Relaxed surfaces of ZrNiAl (P-62m)

Miller indices refer to the conventional cell with roughly a = 6.9 Å, c = 3.5 Å. A slab's termination, or an adsorbate's site, needn't be the most stable one. Unless it was free, the lattice is the bulk crystal's, which may come from another functional.

A (10-11) slab with CO added as an adsorbate (Al18CNi18OZr18), relaxed in r2SCAN with the first 33 atoms held:
56
Lattice="7.7101 0 0 1.5666 12.3177 0 0 0 24.0069" pbc="T T F"
Al 4.662 4.161 6.432
Zr 7.144 5.755 6.693
Zr 4.104 12.06 6.751
Al 2.389 5.923 7.017
Al 7.023 12.122 7.058
Ni 3.934 1.859 7.361
Ni 8.522 7.851 7.378
Ni 4.646 6.187 7.711
Ni 1.605 12.289 7.738
Zr 6.482 2.463 7.76
Zr 3.355 8.669 7.846
Ni 0.761 4.284 8.307
Ni 5.386 10.435 8.258
Al 1.546 1.791 8.416
Al 6.16 7.957 8.377
Zr 8.026 10.119 8.937
Zr 3.368 3.957 8.978
Al 6.183 5.023 9.252
Al 3.111 11.182 9.252
Zr 4.081 0.462 9.525
Zr 1.01 6.62 9.525
Al 6.971 0.584 9.996
Al 3.899 6.743 9.996
Ni 5.422 2.704 10.253
Ni 2.35 8.863 10.253
Ni 1.567 0.781 10.753
Zr 8.019 3.302 10.753
Ni 6.205 6.94 10.753
Zr 4.948 9.461 10.753
Ni 2.35 5.017 11.254
Ni 6.988 11.176 11.254
Al 3.111 2.505 11.51
Al 7.75 8.664 11.51
Zr 4.928 4.781 11.984
Zr 1.876 10.945 11.95
Al 7.781 5.811 12.195
Al 4.71 12.006 12.26
Zr 5.676 1.255 12.509
Zr 2.563 7.308 12.673
Al 0.793 1.439 13.119
Ni 6.983 3.52 13.146
Al 5.437 7.58 13.133
Ni 3.867 9.676 13.194
Zr 6.497 10.223 13.72
Ni 3.107 1.61 13.794
Zr 1.915 4.142 13.775
Ni 7.771 7.725 13.809
Ni 8.549 11.864 14.136
Ni 4.15 5.651 14.201
C 1.27 6.331 14.27
Al 1.556 9.477 14.399
Al 4.722 3.22 14.462
Zr 6.656 5.454 14.767
Zr 3.432 11.654 14.788
Al 4.68 0.363 15.059
O 1.012 5.434 15.307

A (10-11) slab with CO added as an adsorbate (Al18CNi18OZr18), relaxed in r2SCAN with the first 33 atoms held:
56
Lattice="7.7101 0 0 1.5666 12.3177 0 0 0 24.0069" pbc="T T F"
Al 4.662 0.327 6.473
Zr 6.544 5.547 6.734
Zr 3.411 11.627 6.719
Al 4.682 3.222 7.015
Al 1.565 9.39 7.057
Ni 4.079 5.642 7.386
Ni 8.532 11.832 7.376
Ni 3.098 1.6 7.723
Ni 7.775 7.663 7.73
Zr 1.896 4.083 7.843
Zr 6.524 10.163 7.764
Ni 6.979 3.557 8.268
Ni 3.885 9.654 8.301
Al 0.781 1.411 8.388
Al 5.415 7.557 8.411
Zr 2.564 7.378 8.933
Zr 5.666 1.27 8.993
Al 7.75 5.804 9.252
Al 4.678 11.963 9.252
Zr 4.948 4.739 9.525
Zr 1.876 10.898 9.525
Al 3.111 2.505 9.996
Al 7.75 8.664 9.996
Ni 2.35 5.017 10.253
Ni 6.988 11.176 10.253
Ni 1.567 0.781 10.753
Zr 8.019 3.302 10.753
Ni 6.205 6.94 10.753
Zr 4.948 9.461 10.753
Ni 5.422 2.704 11.254
Ni 2.35 8.863 11.254
Al 6.971 0.584 11.51
Al 3.899 6.743 11.51
Zr 4.039 0.504 11.951
Zr 0.992 6.647 11.976
Al 6.114 5.012 12.241
Al 3.098 11.167 12.205
Zr 3.327 3.941 12.524
Zr 8.126 10.065 12.668
Al 1.51 1.764 13.13
Al 6.143 7.965 13.126
Ni 0.739 4.272 13.188
Ni 5.439 10.444 13.159
Zr 6.456 2.516 13.726
Ni 7.688 0.013 13.812
Ni 4.636 6.188 13.797
Zr 3.322 8.701 13.788
Ni 3.928 1.869 14.158
Ni 8.462 7.788 14.181
C 1.995 10.549 14.254
Al 6.953 12.167 14.385
Al 2.371 5.902 14.47
Zr 7.124 5.745 14.801
Zr 4.073 11.898 14.764
Al 4.615 4.173 15.079
O 2.862 10.218 15.302
